Relaxed structures: Fe3Ru on amorphous Al2O3

The learned potential PET-MAD made the oxide and the electrode by melting and quenching. DFT then relaxed the atoms toward forces of 0.1 eV/Å.

A periodic stack of oxide and electrode (Al58Fe74O87Ru25), relaxed in r2SCAN:
244
Lattice="10.5 0 0 0 10.5 0 0 0 27.2861" pbc="T T T"
Al 3.034 9.319 0.013
Al 2.305 6.317 0.241
O 8.719 2.447 0.323
Al 1.343 3.095 0.395
O 0.646 6.774 0.517
O 6.251 6.661 0.601
Al 4.543 1.354 0.737
O 3.115 2.456 0.676
O 8.875 5.843 0.702
O 8.693 8.403 0.691
Al 8.212 10.176 0.655
O 0.791 1.432 1.214
O 0.014 4.009 1.208
Al 4.979 5.7 1.392
Al 7.256 7.76 1.483
O 2.29 9.247 1.5
O 3.387 6.355 1.741
O 6.683 9.384 1.655
Al 10.311 5.674 1.874
Al 8.945 2.313 2.105
O 8.383 0.613 2.155
O 5.549 1.408 2.176
O 7.681 3.412 2.695
O 5.554 4.721 2.717
Al 6.655 0.093 2.937
Al 0.848 1.085 2.913
O 7.074 6.934 3.014
O 0.984 6.32 3.07
Al 2.123 9.432 3.141
Al 7.487 5.13 3.272
O 10.245 2.341 3.434
Al 6.136 2.652 3.351
O 9.227 5.573 3.405
Al 2.699 6.442 3.394
O 0.368 9.917 3.41
O 2.493 0.678 3.533
O 2.687 8.107 4.104
O 7.002 1.297 4.23
O 3.034 4.941 4.216
O 5.81 9.403 4.217
Al 6.293 7.693 4.383
Al 4.851 4.769 4.508
Al 10.46 6.225 4.538
O 4.937 2.987 4.577
O 4.969 6.616 4.766
O 6.874 4.759 4.889
Al 0.026 3.089 5.064
Al 0.033 9.531 5.093
Al 2.541 0.999 5.307
O 0.523 4.778 5.382
O 0.192 7.796 5.362
O 1.563 2.4 5.496
O 7.623 7.791 5.563
O 9.132 10.376 5.726
Al 7.757 1.312 5.813
O 8.951 2.727 5.775
O 1.654 9.965 5.793
Al 5.162 9.979 5.842
O 4.19 0.931 5.882
Al 2.313 8.231 5.927
Al 2.32 4.701 5.994
Al 7.703 3.939 6.2
O 4.329 4.601 6.336
O 2.588 6.513 6.285
Al 4.839 2.722 6.444
O 4.114 8.61 6.414
Al 4.401 6.509 6.53
Al 8.052 9.238 6.489
O 6.746 10.386 6.572
O 6.657 2.579 6.681
O 8.419 5.288 7.011
Al 7.639 6.819 7.111
O 5.947 6.721 7.324
O 8.28 8.291 7.936
Ru 2.026 10.481 8.339
Fe 3.712 8.607 8.449
Ru 1.985 3.365 8.466
Ru 3.904 1.908 8.815
Ru 3.052 5.759 9.045
Fe 1.401 7.821 9.03
Ru 8.491 4.956 9.08
Fe 5.372 6.801 9.136
Fe 6.504 1.762 9.187
Fe 0.571 5.527 9.165
Fe 7.256 9.544 9.312
Ru 10.033 3.273 9.538
Fe 10.171 9.611 9.54
Ru 5.959 4.259 9.625
Fe 9.268 7.326 9.635
Ru 4.778 10.323 9.767
Ru 0.763 1.266 10.08
Ru 8.731 1.071 10.289
Fe 3.782 3.724 10.337
Fe 2.086 9.725 10.57
Fe 3.463 7.892 10.769
Fe 7.735 3.328 11.04
Fe 1.478 3.516 11.009
Ru 7.357 6.042 11.021
Fe 5.972 8.143 11.063
Fe 2.982 1.328 11.237
Fe 4.621 5.898 11.304
Fe 8.401 8.921 11.343
Fe 2.203 5.758 11.41
Ru 0.577 7.846 11.396
Fe 6.776 0.134 11.472
Fe 5.304 2.01 11.537
Ru 10.036 5.424 11.478
Fe 9.857 2.939 12.073
Fe 4.5 9.891 12.143
Fe 10.414 10.163 12.154
Fe 5.788 4.173 12.372
Fe 3.252 3.317 12.642
Fe 8.719 1.112 12.908
Fe 1.185 1.631 13.046
Fe 9.07 7.404 13.047
Fe 6.213 6.424 13.081
Fe 4.057 7.608 13.093
Ru 2.247 9.485 13.099
Fe 8.323 4.951 13.25
Fe 1.016 4.405 13.358
Fe 6.43 8.668 13.372
Fe 1.615 6.859 13.468
Fe 7.351 2.855 13.638
Fe 3.587 1.081 13.665
Ru 6.132 0.596 13.809
Fe 3.889 5.248 13.777
Fe 8.541 9.606 14.072
Fe 4.954 2.766 14.516
Fe 0.44 8.697 14.515
Fe 9.905 2.952 14.555
Fe 4.428 9.457 14.742
Fe 6.23 4.755 14.775
Ru 10.042 5.963 14.825
Ru 10.358 0.557 15.059
Ru 2.226 2.943 15.057
Fe 7.568 6.747 15.137
Fe 5.111 7 15.342
Fe 7.812 1.371 15.442
Fe 2.401 0.157 15.544
Fe 2.138 5.512 15.467
Fe 2.642 8.057 15.575
Fe 6.738 9.191 15.704
Fe 8.305 4.26 15.807
Fe 9.186 8.244 15.958
Fe 4.317 4.524 16.136
Fe 5.546 0.665 16.434
Fe 0.129 4.277 16.635
Fe 6.327 3.038 16.774
Fe 0.766 7.064 16.777
Fe 3.835 2.237 16.874
Fe 9.382 2.173 17.007
Fe 0.735 9.682 17.043
Fe 6.455 5.526 17.136
Fe 8.431 10.237 17.093
Fe 1.354 1.704 17.204
Ru 4.638 8.646 17.215
Fe 8.985 6.149 17.345
Ru 3.523 6.351 17.457
Fe 2.329 4.049 17.591
Fe 7.186 7.816 17.607
Fe 3.342 0.093 17.878
Fe 7.459 1.673 18.399
Ru 2.218 8.295 18.424
Ru 9.62 8.414 18.441
Fe 6.249 10.024 18.424
Fe 4.662 4.07 18.536
Ru 8.321 4.078 18.46
Fe 0.793 5.511 18.66
Fe 5.121 1.581 18.877
Fe 9.7 0.662 18.976
Ru 0.239 2.976 19.102
Fe 2.769 2.371 19.326
Ru 1.473 0.25 19.441
O 4.733 5.498 19.943
O 1.782 6.732 19.971
O 4.554 2.819 20.327
O 9.561 7.907 20.435
O 7.784 4.631 20.489
Al 6.346 5.567 20.639
Al 3.319 6.178 20.701
O 6.677 7.263 20.816
Al 6.458 0.467 20.936
Al 9.358 4.084 21.13
Al 0.441 7.088 21.061
Al 8.161 8.089 21.414
O 7.289 9.57 21.538
O 10.404 5.48 21.718
O 3.95 7.514 21.707
Al 5.529 8.427 21.721
Al 5.368 3.069 21.83
O 4.905 10.142 21.778
O 6.748 1.909 22.054
O 2.581 5.453 22.174
O 5.762 4.774 22.3
O 1.118 7.943 22.415
O 9.079 3.43 22.761
O 4.298 2.229 23.006
Al 1.069 5.046 22.994
O 8.76 7.593 23.004
Al 4.121 0.308 23.145
Al 2.674 7.136 23.089
O 6.099 7.718 23.247
Al 7.942 2.301 23.364
Al 5.59 6.038 23.543
O 2.417 0.737 23.606
O 1.171 3.383 23.598
Al 2.642 2.501 23.786
Al 10.344 7.615 23.887
O 3.109 8.734 24.101
O 4.002 6.316 24.241
O 1.132 6.354 24.196
O 9.232 1.435 24.347
O 0.082 9.414 24.31
Al 7.556 7.735 24.415
Al 1.766 9.839 24.469
O 5.054 0.415 24.641
O 6.834 2.558 24.741
Al 10.3 2.91 24.726
O 7.603 9.515 24.81
Al 5.128 2.171 24.895
O 6.777 6.037 24.876
Al 9.158 10.273 25.001
O 3.601 3.098 25.116
Al 4.128 7.738 25.237
O 9.217 7.409 25.391
O 9.694 4.239 25.59
O 5.629 8.298 25.809
Al 6.025 9.977 25.844
O 0.869 2.207 26.079
O 1.874 10.14 26.213
Al 6.395 5.561 26.495
Al 7.168 2.385 26.637
O 3.078 7.65 26.64
O 5.303 2.395 26.748
O 9.613 10.401 26.718
O 7.072 0.552 26.816
Al 3.733 3.659 26.773
Al 0.639 0.67 26.941
O 7.263 4.156 26.883
O 4.752 5.044 27.022
O 2.221 4.601 27.086
Al 9.604 7.203 27.059
Al 9.047 4.2 27.183
O 4.467 10.304 27.213

A periodic stack of oxide and electrode (Al58Fe74O87Ru25), relaxed in r2SCAN:
244
Lattice="10.5 0 0 0 10.5 0 0 0 26.7256" pbc="T T T"
O 10.24 1.192 0.018
O 5.331 1.186 0.181
O 2.739 2.043 0.178
O 7.646 2.933 0.219
O 7.129 7.92 0.429
O 2.588 10.098 0.455
Al 8.617 1.563 0.793
Al 2.453 8.193 0.767
Al 0.715 10.301 0.839
O 5.524 3.959 1.005
O 4.328 8.116 0.972
Al 7.253 4.615 1.061
O 0.514 3.431 1.215
Al 1.617 4.96 1.295
Al 2.951 1.081 1.611
O 0.832 8.679 1.612
O 2.301 6.702 1.762
O 0.117 5.638 2.091
O 1.309 0.887 2.222
O 6.736 6.013 2.197
Al 7.523 7.568 2.156
O 8.973 1.31 2.424
Al 4.447 3.721 2.353
Al 9.927 4.046 2.422
O 2.922 4.5 2.406
O 8.201 4.181 2.509
Al 0.344 7.313 2.635
Al 4.73 8.401 2.642
O 4.075 1.978 2.729
O 9.074 7.611 3.049
O 6.439 8.744 2.952
Al 10.459 1.355 3.305
Al 2.752 6.026 3.45
O 4.006 9.852 3.396
Al 7.024 4.941 3.733
O 5.263 4.393 3.791
O 4.239 7.086 3.78
O 10.34 3.112 3.869
O 1.393 7.074 4.081
Al 4.638 1.171 4.186
O 0.082 0.089 4.419
O 6.394 0.799 4.533
Al 6.68 9.572 4.522
O 2.605 4.814 4.835
O 7.076 6.503 4.752
Al 8.793 7.24 4.896
O 7.655 3.667 4.964
O 9.573 5.652 5.011
Al 3.64 9.381 5.118
Al 9.428 3.955 5.174
Al 5.431 6.967 5.168
O 8.144 9.032 5.174
Al 4.204 4.198 5.359
O 3.54 0.605 5.49
O 5.041 2.571 5.471
O 5.34 8.757 5.457
Al 9.701 9.785 5.588
Al 6.826 2.259 5.652
Al 1.209 7.267 5.832
O 10.171 8.077 5.923
O 2.595 8.398 6.096
O 4.821 5.675 6.181
Al 1.623 4.275 6.319
O 0.023 3.36 6.465
O 3.084 3.321 6.685
O 9.836 0.382 6.947
Al 3.92 1.702 6.899
O 1.564 5.925 6.947
O 7.928 2.198 7.069
Al 9.755 2.051 7.57
Fe 3.525 6.875 7.742
Fe 2.732 9.525 7.83
Fe 5.75 5.146 7.896
Ru 5.314 9.499 7.992
Ru 6.241 1.21 8.181
Fe 0.075 9.716 8.234
Fe 7.519 3.483 8.735
Ru 6.314 7.324 8.704
Ru 4.017 3.647 8.809
Ru 9.234 7.631 8.794
Ru 3.691 0.969 9.228
Ru 1.592 2.826 9.21
Ru 1.922 5.44 9.159
Fe 7.545 9.328 9.257
Ru 1.626 8.156 9.472
Fe 9.998 4.193 9.711
Fe 1.412 0.153 9.834
Fe 8.14 5.791 9.936
Fe 4.175 8.531 9.87
Ru 4.166 6.171 10.01
Fe 7.809 1.077 10.085
Fe 10.075 1.751 10.101
Fe 5.632 2.444 10.251
Fe 6.045 4.765 10.333
Fe 0.082 6.561 10.481
Fe 5.599 10.375 10.453
Ru 9.633 9.685 10.564
Fe 8.073 3.309 11.144
Fe 6.271 7.589 11.087
Fe 2.127 1.938 11.299
Fe 3.625 3.9 11.277
Fe 2.385 6.804 11.53
Ru 2.999 9.87 11.519
Fe 1.331 4.604 11.569
Fe 8.798 7.51 11.843
Fe 0.823 8.644 11.9
Fe 7.535 9.603 11.954
Fe 4.287 1.578 12.093
Fe 9.563 5.108 12.072
Fe 10.425 2.863 12.22
Fe 8.968 1.067 12.313
Fe 6.685 1.308 12.26
Fe 7.32 5.566 12.26
Fe 4.907 5.692 12.512
Fe 4.204 7.872 12.509
Fe 0.73 0.439 12.58
Ru 5.955 3.484 12.688
Fe 5.315 9.898 12.787
Fe 0.493 6.729 13.319
Fe 2.173 2.925 13.428
Fe 2.614 5.423 13.476
Ru 6.655 7.724 13.633
Fe 2.868 0.49 13.724
Fe 8.411 3.619 13.764
Ru 9.363 9.264 13.754
Fe 2.25 8.365 13.898
Fe 8.797 6.314 14.148
Fe 0.304 4.426 14.184
Fe 7.712 1.24 14.41
Fe 4.265 3.826 14.361
Ru 10.266 1.733 14.55
Fe 6.416 5.406 14.471
Ru 5.074 1.273 14.589
Fe 4.205 6.583 14.815
Fe 4.462 9.134 14.798
Fe 6.802 9.65 15.182
Fe 6.5 3.168 15.406
Ru 1.196 10.304 15.368
Fe 2.295 2.11 15.641
Fe 1.905 6.473 15.632
Fe 0.174 8.156 15.629
Fe 8.346 7.789 16.055
Fe 8.962 10.415 16.06
Fe 2.876 4.424 16.169
Fe 10.287 5.871 16.22
Fe 8.663 2.57 16.316
Ru 8.029 5.092 16.298
Ru 5.95 7.38 16.361
Fe 2.896 8.514 16.376
Fe 0.457 3.58 16.504
Fe 3.648 0.437 16.569
Fe 5.266 4.926 16.552
Fe 6.531 0.993 16.781
Fe 4.534 2.638 16.826
Fe 0.269 1.252 17.214
Fe 5.197 9.416 17.312
Fe 3.733 6.584 17.52
Fe 9.981 9.215 17.784
Fe 6.791 3.342 17.958
Fe 1.357 7.521 17.979
Fe 7.554 9.169 17.98
Ru 1.791 10.009 17.974
Ru 2.293 2.539 18.126
Ru 1.469 5.171 18.129
Fe 8.528 1.118 18.18
Ru 9.239 4.123 18.349
Ru 6.903 6.012 18.259
Fe 9.343 6.702 18.29
Fe 4.09 4.439 18.573
Al 3.879 0.266 19.218
O 7.809 8.834 19.894
O 4.547 1.726 20.036
O 2.425 10.074 19.974
O 7.574 1.132 20.06
O 5.164 9.893 20.244
O 9.962 1.196 20.355
O 1.944 2.191 20.373
Al 8.81 2.562 20.404
O 4.82 4.313 20.369
Al 8.795 10.23 20.449
O 9.917 4.011 20.483
Al 1.023 0.386 20.628
Al 7.662 7.172 20.592
Al 5.962 0.934 20.698
Al 3.599 2.984 20.824
O 5.762 7.178 20.844
O 10.366 9.306 20.841
Al 1.009 3.569 21.006
O 2.444 4.549 21.294
O 7.465 5.367 21.289
Al 5.722 5.462 21.282
Al 4.949 8.629 21.412
O 8.424 2.747 22.162
O 6.185 1.483 22.302
O 8.337 7.635 22.25
O 8.409 10.201 22.263
O 1.296 0.338 22.432
Al 8.493 4.514 22.442
O 3.489 8.772 22.404
Al 9.661 8.82 22.37
O 3.972 2.958 22.613
O 0.778 3.049 22.705
Al 3.441 4.633 22.748
O 5.003 5.463 22.919
O 5.832 9.119 22.89
Al 1.971 9.338 23.046
Al 7.89 1.259 23.11
O 9.879 5.258 23.249
O 0.534 8.361 23.426
Al 0.558 1.517 23.516
Al 7.267 8.349 23.493
Al 5.25 2.153 23.677
Al 0.75 4.39 23.833
O 7.608 4.634 24.005
O 2.33 5.239 23.956
Al 4.413 9.6 23.962
O 9.475 1.024 24.099
O 4.264 0.864 24.353
Al 5.974 5.296 24.485
O 6.816 1.29 24.585
O 6.76 7.033 24.631
O 2.691 9.62 24.614
O 8.392 8.937 24.737
O 1.558 1.727 24.896
O 5.388 3.549 24.917
Al 9.056 5.001 25.064
Al 0.52 7.919 25.177
O 10.412 3.831 25.294
O 9.761 6.727 25.448
O 5.409 9.228 25.444
Al 9.283 10.422 25.493
Al 2.9 0.739 25.563
Al 2.93 5.835 25.553
O 4.67 6.206 25.635
Al 8.124 7.325 25.812
Al 6.342 0.194 25.915
O 2.05 7.356 25.904
O 0.132 9.402 26.013
Al 5.465 7.697 26.342
Al 1.068 2.765 26.378
O 2.17 4.584 26.427
O 7.917 5.507 26.414
Al 5.901 2.765 26.458
O 7.945 0.137 26.672

A periodic stack of oxide and electrode (Al58Fe74O87Ru25), relaxed in r2SCAN:
244
Lattice="10.5 0 0 0 10.5 0 0 0 26.803" pbc="T T T"
O 6.112 7.3 0.236
O 8.464 1.461 0.293
Al 7.001 8.803 0.288
O 0.449 10.166 0.311
O 6.197 10.458 0.332
Al 6.893 5.823 0.654
Al 9.768 7.021 0.768
Al 9.972 0.884 0.995
Al 3.869 5.949 1.221
Al 2.528 1.401 1.41
O 5.455 5.04 1.433
Al 2.202 8.697 1.377
O 8.394 6.224 1.63
O 0.775 7.529 1.638
Al 7.345 0.708 1.691
O 3.342 2.827 1.819
O 0.81 1.737 1.911
O 6.408 2.154 2.038
O 3.639 7.638 1.993
O 7.395 9.351 1.994
O 2.667 10.262 2.155
O 2.589 5.256 2.273
O 9.091 0.701 2.543
Al 5.883 3.691 2.608
Al 1.335 6.322 2.853
Al 2.894 3.707 3.218
O 10.376 5.409 3.271
Al 8.567 5.785 3.332
Al 10.451 1.254 3.463
O 7.332 4.429 3.476
Al 7.296 8.839 3.646
O 4.557 4.14 3.788
Al 3.997 7.842 3.782
Al 2.695 0.156 3.876
O 2.075 7.435 4.006
O 8.439 7.46 4.035
O 5.832 7.864 4.027
O 3.074 1.841 4.188
O 0.965 10.496 4.291
O 10.225 2.566 4.535
O 3.794 9.482 4.548
O 7.292 10.328 4.541
O 1.852 4.29 4.603
Al 0.04 4.3 4.712
O 5.976 2.498 5.139
O 8.923 5.239 5.239
Al 7.349 4.033 5.264
Al 4.571 5.006 5.305
O 4.096 6.693 5.28
Al 4.269 2.253 5.407
Al 7.099 1.172 5.587
Al 8.964 7.064 5.718
Al 5.875 7.212 5.719
Al 1.79 7.443 5.716
O 6.215 5.369 5.797
O 10.498 7.997 5.77
Al 0.5 9.724 5.845
O 8.167 2.607 6.007
O 3.761 3.776 6.277
O 9.907 0.452 6.36
Al 9.859 2.266 6.428
O 2.124 9.077 6.418
Al 3.832 9.656 6.383
O 4.139 0.866 6.472
O 0.295 3.845 6.538
Al 2.048 4.263 6.489
O 7.484 7.708 6.476
O 1.753 6.009 6.652
O 5.191 8.585 6.816
O 6.959 0.302 7.147
Al 6.858 9.031 7.579
Fe 8.784 0.273 8.035
Fe 0.408 6.543 7.971
Ru 3.845 1.737 8.357
Fe 1.39 1.98 8.476
Fe 10.306 4.334 8.53
Fe 8.564 6.24 8.528
Fe 6.499 1.168 9.032
Ru 4.882 8.124 8.982
Ru 5.272 3.685 9.119
Fe 7.813 3.856 9.206
Fe 6.29 5.932 9.161
Ru 9.569 2.153 9.32
Ru 2.17 8.171 9.275
Ru 0.309 10.254 9.461
Fe 2.832 3.726 9.624
Ru 3.548 10.232 9.564
Ru 3.895 5.948 9.652
Fe 8.09 9.315 9.703
Ru 10.141 7.861 9.818
Fe 1.459 5.821 9.986
Fe 2.183 1.475 10.571
Fe 7.71 7.294 10.633
Fe 0.782 3.563 10.734
Fe 9.643 5.505 10.656
Fe 5.768 9.676 10.663
Fe 4.505 1.955 10.798
Fe 8.086 0.822 10.902
Fe 6.653 2.708 11.116
Fe 7.383 5.071 11.437
Fe 5.503 6.859 11.412
Fe 3.495 8.096 11.351
Fe 1.658 9.691 11.423
Fe 0.119 1.273 11.604
Fe 9.094 3.226 11.617
Fe 4.875 4.352 11.582
Fe 9.685 9.361 11.69
Fe 2.862 5.538 11.936
Fe 1.079 7.371 11.913
Fe 3.784 0.206 12.165
Fe 7.469 9.12 12.373
Ru 2.486 3.001 12.495
Fe 9.265 7.068 12.558
Fe 6.189 0.656 12.662
Fe 0.534 5.09 12.69
Fe 5.247 8.879 13.044
Fe 9.002 0.655 13.148
Fe 4.741 2.41 13.323
Fe 7.044 6.825 13.31
Ru 7.536 2.641 13.412
Fe 1.677 0.857 13.495
Fe 10.47 2.781 13.645
Fe 4.565 6.704 13.629
Fe 2.926 9.007 13.603
Fe 8.825 4.833 13.673
Ru 6.116 4.6 13.848
Ru 0.568 9.06 13.789
Fe 2.234 6.707 14.011
Fe 3.693 4.512 14.114
Fe 8.759 8.766 14.328
Fe 10.467 6.722 14.64
Ru 4.425 0.219 14.76
Fe 7.296 0.187 14.786
Fe 1.427 4.462 14.897
Fe 6.547 8.402 15.049
Fe 9.869 0.319 15.272
Fe 6.032 2.063 15.479
Fe 8.747 2.352 15.486
Fe 8.242 6.65 15.541
Fe 4.32 8.271 15.523
Ru 3.121 2.276 15.557
Fe 1.705 0.015 15.83
Fe 0.661 2.268 15.934
Fe 7.312 4.18 15.933
Fe 5.8 6.208 15.881
Fe 2.112 8.162 15.904
Fe 9.792 4.7 16.047
Ru 3.344 5.899 16.229
Fe 4.787 3.917 16.294
Fe 10.403 8.71 16.27
Fe 0.915 6.419 16.841
Fe 8.237 9.35 16.78
Ru 5.81 9.969 16.873
Fe 7.568 1.158 17.228
Ru 1.626 3.987 17.418
Fe 3.38 10.072 17.368
Fe 4.663 1.631 17.636
Fe 6.711 7.674 17.571
Fe 10.121 0.451 17.671
Fe 9.286 7.325 17.749
Ru 9.44 2.99 17.774
Ru 7.838 5.38 17.926
Fe 4.218 7.816 17.857
Ru 2.002 1.58 18.014
Ru 6.51 3.14 18.123
Ru 1.589 8.743 18.183
Fe 5.325 5.555 18.266
Ru 10.358 5.217 18.591
Ru 2.611 6.061 18.595
Fe 3.727 3.625 18.655
Al 8.434 9.389 19.424
O 9.581 0.335 19.718
Al 8.228 1.63 19.835
O 10.295 8.519 19.778
O 6.811 5.582 20
O 7.283 0.076 20.243
O 2.41 9.564 20.206
O 1.344 1.405 20.281
O 6.92 2.936 20.342
O 4.777 0.889 20.406
O 5.116 8.369 20.362
Al 0.582 10.078 20.403
Al 3.012 0.786 20.479
O 9.63 5.651 20.479
O 3.341 6.144 20.496
Al 3.263 7.968 20.536
O 9.327 2.926 20.575
Al 8.133 4.404 20.584
O 3.839 3.393 20.666
Al 6.416 7.138 20.719
O 7.961 8.058 20.733
Al 5.758 9.99 20.846
Al 9.611 7.378 20.873
Al 5.335 2.514 20.968
Al 0.478 2.7 21.142
O 1.167 4.31 21.523
Al 2.936 4.702 21.469
O 0.551 9.803 22.133
O 2.966 0.877 22.29
O 8.363 4.91 22.334
Al 10.273 5.307 22.313
O 0.048 7.085 22.327
O 2.923 7.858 22.26
O 5.987 6.779 22.418
O 5.493 9.902 22.565
O 5.606 2.19 22.678
O 0.428 2.086 22.792
O 3.63 5.111 22.989
Al 4.169 6.75 22.985
Al 1.406 0.515 23.148
Al 1.214 8.238 23.222
Al 4.46 0.866 23.255
Al 7.152 5.738 23.352
O 0.068 4.793 24.005
O 2.083 9.619 24.093
Al 5.396 3.2 24.162
O 6.174 4.679 24.213
Al 5.653 9.104 24.156
O 3.837 2.383 24.32
Al 0.245 2.916 24.385
O 1.843 6.91 24.446
O 8.355 6.441 24.494
O 4.556 7.713 24.452
O 10.339 8.748 24.612
O 4.813 0.011 24.788
O 1.134 1.254 24.93
O 7.193 8.947 24.92
Al 8.748 8.142 24.99
O 9.139 3.144 25.097
Al 9.142 5 25.324
Al 1.441 5.456 25.412
Al 2.571 2.212 25.451
O 1.597 3.655 25.514
Al 3.142 7.528 25.479
O 6.136 2.34 25.621
Al 1.087 9.717 25.564
Al 5.131 0.953 26.217
Al 7.764 2.796 26.181
O 10.393 5.824 26.372
O 3.05 6.02 26.445
O 7.767 4.566 26.533
O 2.454 8.776 26.47
O 3.368 1.229 26.662
O 8.755 8.194 26.758
